Relaxed structures: Cmcm YGe3(001) on Fm-3m Au(100)

1 cell of YGe3(001) on 5 of Au(100), with [100] along [001]; the film is strained by +2.8% and −2.3% in the plane and −0.1% along its normal. The learned potential PET-MAD placed the film on the substrate, for up to three pairs of terminations. DFT then relaxed up to 6 Å on each side of the interface, with the rest of the substrate held and the rest of the film rigid, and the same atoms of each slab alone.

The interface (30 Au, 18 Ge and 6 Y atoms), relaxed in r2SCAN+rVV10:
54
Lattice="2.9074 2.9074 0 -8.722 5.8147 0 0 0 35.84" pbc="T T F"
Au -1.451 1.448 6.773
Au -4.358 4.355 6.773
Au -1.451 4.355 6.773
Au -7.266 7.262 6.773
Au -4.358 7.262 6.773
Au -2.906 2.9 8.81
Au 0.001 2.9 8.81
Au -5.814 5.807 8.81
Au -2.906 5.807 8.81
Au -5.814 8.715 8.81
Au -1.447 1.457 10.878
Au -4.354 4.364 10.878
Au -1.447 4.364 10.878
Au -7.262 7.271 10.878
Au -4.354 7.271 10.878
Au 0.079 2.849 12.938
Au -2.865 2.871 12.875
Au -5.823 5.825 12.93
Au -2.901 5.825 12.895
Au -5.771 8.685 12.956
Au -1.372 4.289 14.838
Au -4.346 4.364 14.832
Au -1.299 1.319 15.009
Au -7.192 7.201 15.099
Au -4.363 7.277 15.055
Au -2.899 2.914 16.777
Au -0.005 2.942 16.994
Au -5.623 5.631 17.013
Au -2.777 5.681 17.012
Au -5.265 8.194 17.992
Ge 1.219 1.721 18.881
Y -1.777 1.833 19.177
Ge -3.562 6.582 19.282
Ge -1.812 4.804 19.385
Ge -5.157 5.241 20.93
Ge 0.338 2.638 21.104
Ge -3.427 3.514 21.07
Y -5.228 8.203 21.093
Y -1.785 1.865 23.048
Ge -1.888 4.886 23.048
Ge 1.461 1.536 23.05
Ge -3.611 6.615 23.089
Ge -5.124 5.204 24.805
Ge -3.37 3.483 24.931
Ge 0.304 2.687 24.986
Y -5.21 8.201 25.006
Ge -1.886 4.866 26.887
Ge 1.363 1.629 26.963
Y -1.793 1.87 27.037
Ge -3.615 6.616 27.074
Ge -3.535 3.62 28.588
Ge -5.226 5.31 28.781
Y -5.285 8.278 28.922
Ge 0.456 2.532 29.069

The strained slab of Cmcm YGe3(001) alone (18 Ge and 6 Y atoms), relaxed in r2SCAN+rVV10:
24
Lattice="2.9074 2.9074 0 -8.722 5.8147 0 0 0 24" pbc="T T F"
Ge 1.414 1.54 6.997
Y -1.53 1.589 7.065
Ge -1.605 4.578 7.239
Ge -3.299 6.274 7.344
Ge -3.242 3.313 8.93
Ge -4.993 5.052 8.946
Y -5.058 8.016 8.982
Ge 0.486 2.494 9.08
Y -1.639 1.698 11.026
Ge -7.128 7.181 11.012
Ge -3.46 6.43 11.051
Ge -1.75 4.701 11.163
Ge -4.978 5.029 12.778
Ge -3.225 3.308 12.905
Ge 0.449 2.512 12.96
Y -5.065 8.026 12.98
Ge -1.741 4.691 14.861
Ge -7.214 7.269 14.937
Y -1.648 1.695 15.011
Ge -3.47 6.441 15.048
Ge -3.39 3.445 16.562
Ge -5.081 5.135 16.755
Y -5.14 8.103 16.896
Ge 0.602 2.357 17.043
